Relaxed structures from a DFT study of octafluorocyclobutane adsorbed on hydroxylated monoclinic ZrO2(-111), with 4.5 bridging OH per nm²

They can include metastable forms and reference structures, such as a clean host or a free molecule. Learned potentials proposed many of the starting structures, and made any amorphous part.

A slab (C4F8H12O78Zr36), relaxed in r2SCAN+rVV10 with the first 45 atoms held:
138
Lattice="11.9703 0 0 -4.9808 11.1149 0 0 0 31" pbc="T T F"
H 0.136 2.003 5.001
H 6.455 5.707 5.001
H 0.808 9.414 5
H 7.439 2.711 5.131
H 1.79 6.416 5.131
H -3.862 10.115 5.135
O -0.314 2.757 5.399
O 6.005 6.461 5.4
O 0.357 10.167 5.4
O 7.946 3.331 5.665
O 2.297 7.037 5.664
O -3.355 10.739 5.665
O 10.665 0.424 6.316
O 5.014 4.129 6.315
O -0.636 7.834 6.316
O 4.149 0.677 6.63
O 8.146 0.699 6.563
Zr 9.684 2.355 6.648
O -1.501 4.382 6.631
O 2.496 4.404 6.561
Zr 4.033 6.059 6.648
O -3.155 8.109 6.562
O 4.819 8.087 6.63
Zr -1.617 9.764 6.647
Zr 3.741 2.632 7.046
Zr -1.91 6.337 7.046
Zr 4.411 10.042 7.046
Zr 6.226 0.108 7.101
Zr 0.575 3.813 7.1
Zr 6.894 7.518 7.101
O 1.75 2.014 7.175
O 8.07 5.719 7.178
O 2.42 9.424 7.178
Zr 0.501 0.4 7.405
Zr 6.821 4.106 7.405
Zr 1.17 7.811 7.405
O 5.89 2.14 7.743
O 0.24 5.845 7.743
O 6.559 9.55 7.743
O -0.659 2.231 8.026
O 5.661 5.936 8.027
O 0.011 9.641 8.027
O 8.57 3.07 8.241
O 2.919 6.775 8.241
O -2.731 10.48 8.24
O 3.797 3.012 8.989
O -1.852 6.719 8.987
O 4.466 10.424 8.988
O 6.687 0.196 9.319
O 1.036 3.9 9.317
O 7.354 7.606 9.317
O 0.242 0.316 9.546
O 6.561 4.019 9.546
O 0.911 7.725 9.546
Zr 5.563 2.03 9.845
Zr -0.088 5.735 9.844
Zr 6.23 9.441 9.845
O 4.247 0.464 10.012
O -1.405 4.169 10.008
O 4.916 7.873 10.013
Zr -0.283 2.34 10.169
Zr 6.036 6.046 10.172
Zr 0.387 9.75 10.172
Zr 8.619 3.558 10.261
Zr 2.969 7.262 10.263
Zr -2.681 10.967 10.261
O 9.742 1.727 10.42
O 4.091 5.431 10.42
O -1.558 9.135 10.421
Zr 8.426 0.158 10.588
Zr 2.775 3.863 10.586
Zr -2.876 7.569 10.583
O 1.779 1.874 10.884
O 8.094 5.583 10.882
O 2.445 9.284 10.886
O 7.303 1.994 11.116
O 1.653 5.699 11.11
O -3.997 9.406 11.108
O 4.543 2.883 11.443
O -1.113 6.582 11.439
O 5.206 10.289 11.439
O -0.218 2.845 12.191
O 6.088 6.531 12.201
O 0.443 10.246 12.199
O 8.991 3.672 12.394
O 3.35 7.369 12.401
O -2.305 11.071 12.396
O 8.093 0.043 12.695
O 2.448 3.753 12.691
O -3.204 7.458 12.686
Zr 1.528 1.78 13.023
Zr 7.845 5.488 13.023
Zr 2.196 9.189 13.028
O 0.935 7.587 13.243
O 0.267 0.179 13.253
Zr 7.768 2.085 13.325
O 6.592 3.881 13.272
Zr 2.113 5.788 13.325
Zr -3.538 9.494 13.321
Zr 4.603 3.26 13.383
Zr -1.052 6.967 13.377
Zr 5.271 10.673 13.379
O 9.841 1.529 13.749
Zr -1.35 3.546 13.779
O 4.189 5.22 13.805
Zr 4.97 7.245 13.796
O -1.465 8.925 13.797
O 6.51 8.892 13.831
Zr -0.681 10.949 13.789
O 5.844 1.489 13.871
O 0.192 5.198 13.868
O 3.324 1.762 14.119
O -2.329 5.47 14.119
O 3.99 9.176 14.136
O 0.384 2.558 14.765
O 6.716 6.269 14.767
O 1.053 9.96 14.766
O 8.672 3.125 15.038
O 2.969 6.833 15.03
O -2.664 10.546 15.032
H 0.894 3.186 15.288
H 7.226 6.891 15.296
H 1.564 10.578 15.298
H 1.862 0.184 15.426
H 8.221 3.877 15.437
H 2.494 7.573 15.425
F 5.665 10.877 15.977
F 8.495 0.104 16.298
F 5.244 8.29 16.643
C 4.619 10.683 16.811
C 4.505 9.191 17.297
F 3.234 8.791 17.38
C 9.94 0.014 18.277
F 11.038 0.751 18.413
C 5.095 9.619 18.692
F 6.373 9.248 18.83
F 8.899 0.61 18.869
F 4.386 9.246 19.754

A slab (C4F8H12O78Zr36), relaxed in r2SCAN+rVV10 with the first 45 atoms held:
138
Lattice="11.9703 0 0 -4.9808 11.1149 0 0 0 31" pbc="T T F"
H 0.136 2.003 5.001
H 6.455 5.707 5.001
H 0.808 9.414 5
H 7.439 2.711 5.131
H 1.79 6.416 5.131
H -3.862 10.115 5.135
O -0.314 2.757 5.399
O 6.005 6.461 5.4
O 0.357 10.167 5.4
O 7.946 3.331 5.665
O 2.297 7.037 5.664
O -3.355 10.739 5.665
O 10.665 0.424 6.316
O 5.014 4.129 6.315
O -0.636 7.834 6.316
O 4.149 0.677 6.63
O 8.146 0.699 6.563
Zr 9.684 2.355 6.648
O -1.501 4.382 6.631
O 2.496 4.404 6.561
Zr 4.033 6.059 6.648
O -3.155 8.109 6.562
O 4.819 8.087 6.63
Zr -1.617 9.764 6.647
Zr 3.741 2.632 7.046
Zr -1.91 6.337 7.046
Zr 4.411 10.042 7.046
Zr 6.226 0.108 7.101
Zr 0.575 3.813 7.1
Zr 6.894 7.518 7.101
O 1.75 2.014 7.175
O 8.07 5.719 7.178
O 2.42 9.424 7.178
Zr 0.501 0.4 7.405
Zr 6.821 4.106 7.405
Zr 1.17 7.811 7.405
O 5.89 2.14 7.743
O 0.24 5.845 7.743
O 6.559 9.55 7.743
O -0.659 2.231 8.026
O 5.661 5.936 8.027
O 0.011 9.641 8.027
O 8.57 3.07 8.241
O 2.919 6.775 8.241
O -2.731 10.48 8.24
O 3.798 3.014 8.987
O -1.854 6.718 8.988
O 4.467 10.422 8.989
O 6.687 0.195 9.318
O 1.034 3.901 9.317
O 7.356 7.606 9.319
O 0.241 0.314 9.546
O 6.562 4.02 9.546
O 0.911 7.726 9.546
Zr 5.563 2.03 9.844
Zr -0.089 5.736 9.844
Zr 6.232 9.44 9.845
O 4.246 0.464 10.008
O -1.404 4.168 10.012
O 4.917 7.873 10.012
Zr -0.284 2.341 10.171
Zr 6.038 6.045 10.172
Zr 0.387 9.75 10.17
Zr 8.62 3.557 10.264
Zr 2.97 7.262 10.261
Zr -2.681 10.968 10.261
O 9.742 1.726 10.421
O 4.094 5.43 10.422
O -1.559 9.137 10.42
Zr 8.426 0.158 10.586
Zr 2.774 3.864 10.582
Zr -2.874 7.568 10.588
O 1.774 1.877 10.881
O 8.096 5.579 10.887
O 2.448 9.284 10.885
O 7.304 1.994 11.11
O 1.654 5.701 11.107
O -3.997 9.404 11.115
O 4.537 2.877 11.439
O -1.113 6.585 11.438
O 5.213 10.292 11.443
O -0.23 2.826 12.201
O 6.094 6.542 12.199
O 0.452 10.255 12.192
O 9.002 3.664 12.401
O 3.347 7.366 12.396
O -2.309 11.081 12.393
O 8.099 0.048 12.691
O 2.447 3.753 12.686
O -3.207 7.454 12.694
Zr 1.526 1.782 13.022
Zr 7.848 5.484 13.028
Zr 2.198 9.19 13.023
O 6.586 3.882 13.24
O 0.273 0.175 13.268
Zr 7.764 2.084 13.325
Zr 2.113 5.789 13.321
O 0.938 7.589 13.252
Zr -3.533 9.495 13.325
Zr 4.599 3.262 13.376
Zr -1.048 6.968 13.378
Zr 5.273 10.67 13.383
O 9.84 1.515 13.806
Zr -1.348 3.541 13.796
O 0.191 5.186 13.828
O 4.187 5.22 13.799
Zr 4.97 7.244 13.789
O -1.459 8.938 13.754
Zr -0.68 10.955 13.779
O 5.843 1.494 13.868
O 6.514 8.899 13.872
O 3.323 1.764 14.119
O -2.329 5.471 14.136
O 3.994 9.172 14.119
O 0.398 2.562 14.766
O 6.707 6.256 14.767
O 1.055 9.969 14.766
O 8.616 3.13 15.029
O 2.985 6.841 15.032
O -2.632 10.536 15.038
H 0.907 3.182 15.298
H 7.22 6.875 15.297
H 1.565 10.597 15.288
H 1.897 0.175 15.435
H 8.141 3.869 15.425
H 2.529 7.594 15.425
F -0.632 7.148 15.977
F -2.777 7.482 16.33
F -1.05 4.545 16.605
C -1.667 6.939 16.821
C -1.769 5.441 17.289
F 8.932 5.043 17.4
C -1.305 7.365 18.288
F -0.215 8.115 18.418
C -1.144 5.85 18.673
F 0.142 5.489 18.765
F -2.343 7.935 18.908
F -1.816 5.451 19.749

A slab (C4F8H12O78Zr36), relaxed in r2SCAN+rVV10 with the first 45 atoms held:
138
Lattice="11.9703 0 0 -4.9808 11.1149 0 0 0 31" pbc="T T F"
H 0.136 2.003 5.001
H 6.455 5.707 5.001
H 0.808 9.414 5
H 7.439 2.711 5.131
H 1.79 6.416 5.131
H -3.862 10.115 5.135
O -0.314 2.757 5.399
O 6.005 6.461 5.4
O 0.357 10.167 5.4
O 7.946 3.331 5.665
O 2.297 7.037 5.664
O -3.355 10.739 5.665
O 10.665 0.424 6.316
O 5.014 4.129 6.315
O -0.636 7.834 6.316
O 4.149 0.677 6.63
O 8.146 0.699 6.563
Zr 9.684 2.355 6.648
O -1.501 4.382 6.631
O 2.496 4.404 6.561
Zr 4.033 6.059 6.648
O -3.155 8.109 6.562
O 4.819 8.087 6.63
Zr -1.617 9.764 6.647
Zr 3.741 2.632 7.046
Zr -1.91 6.337 7.046
Zr 4.411 10.042 7.046
Zr 6.226 0.108 7.101
Zr 0.575 3.813 7.1
Zr 6.894 7.518 7.101
O 1.75 2.014 7.175
O 8.07 5.719 7.178
O 2.42 9.424 7.178
Zr 0.501 0.4 7.405
Zr 6.821 4.106 7.405
Zr 1.17 7.811 7.405
O 5.89 2.14 7.743
O 0.24 5.845 7.743
O 6.559 9.55 7.743
O -0.659 2.231 8.026
O 5.661 5.936 8.027
O 0.011 9.641 8.027
O 8.57 3.07 8.241
O 2.919 6.775 8.241
O -2.731 10.48 8.24
O 3.798 3.012 8.989
O -1.853 6.719 8.987
O 4.465 10.424 8.99
O 6.688 0.197 9.321
O 1.035 3.9 9.316
O 7.353 7.606 9.317
O 0.241 0.315 9.545
O 6.562 4.019 9.546
O 0.911 7.725 9.546
Zr 5.564 2.03 9.846
Zr -0.089 5.735 9.844
Zr 6.228 9.442 9.847
O 4.247 0.464 10.009
O -1.405 4.169 10.008
O 4.915 7.873 10.013
Zr -0.283 2.34 10.168
Zr 6.036 6.045 10.169
Zr 0.387 9.751 10.17
Zr 8.619 3.557 10.263
Zr 2.968 7.261 10.262
Zr -2.681 10.967 10.26
O 9.742 1.727 10.421
O 4.091 5.43 10.418
O -1.558 9.135 10.42
Zr 8.427 0.159 10.592
Zr 2.775 3.864 10.585
Zr -2.877 7.57 10.582
O 1.78 1.875 10.88
O 8.094 5.581 10.883
O 2.447 9.285 10.887
O 7.304 1.995 11.121
O 1.651 5.697 11.11
O -3.998 9.405 11.108
O 4.545 2.884 11.443
O -1.115 6.582 11.439
O 5.207 10.29 11.446
O -0.217 2.847 12.188
O 6.09 6.533 12.198
O 0.444 10.249 12.194
O 8.991 3.67 12.397
O 3.345 7.361 12.395
O -2.303 11.072 12.392
O 8.095 0.047 12.701
O 2.448 3.754 12.689
O -3.208 7.46 12.685
Zr 1.529 1.78 13.018
Zr 7.845 5.49 13.024
Zr 2.195 9.187 13.025
O 0.268 0.18 13.241
O 0.936 7.583 13.242
Zr 7.772 2.086 13.334
O 6.596 3.881 13.284
Zr 2.116 5.788 13.326
Zr -3.54 9.496 13.321
Zr 4.604 3.258 13.383
Zr -1.052 6.97 13.375
Zr 5.27 10.674 13.39
O 9.847 1.531 13.766
Zr -1.343 3.553 13.776
O 4.188 5.218 13.802
Zr 4.968 7.245 13.789
O -1.469 8.926 13.794
Zr -0.682 10.949 13.784
O 5.845 1.488 13.871
O 0.193 5.199 13.87
O 6.513 8.899 13.858
O 3.324 1.763 14.117
O -2.327 5.475 14.116
O 3.993 9.165 14.114
O 0.394 2.562 14.757
O 6.714 6.276 14.767
O 1.033 9.943 14.758
O 8.694 3.14 15.048
O 2.993 6.846 15.032
O -2.663 10.552 15.029
H 0.904 3.186 15.284
H 7.222 6.914 15.28
H 1.545 10.555 15.295
H 1.865 0.195 15.415
H 8.251 3.899 15.444
H 2.542 7.599 15.429
F 8.137 0.394 15.987
F 5.823 10.974 15.99
C 10.352 0.499 17.096
C 8.785 0.567 17.148
F 11.003 1.634 17.274
F 3.52 9.303 17.434
F 8.351 1.663 17.766
C 3.801 10.432 18.1
F 6.091 9.522 18.184
C 5.345 10.616 18.311
F 3.042 10.529 19.188
F 10.601 0.122 19.465
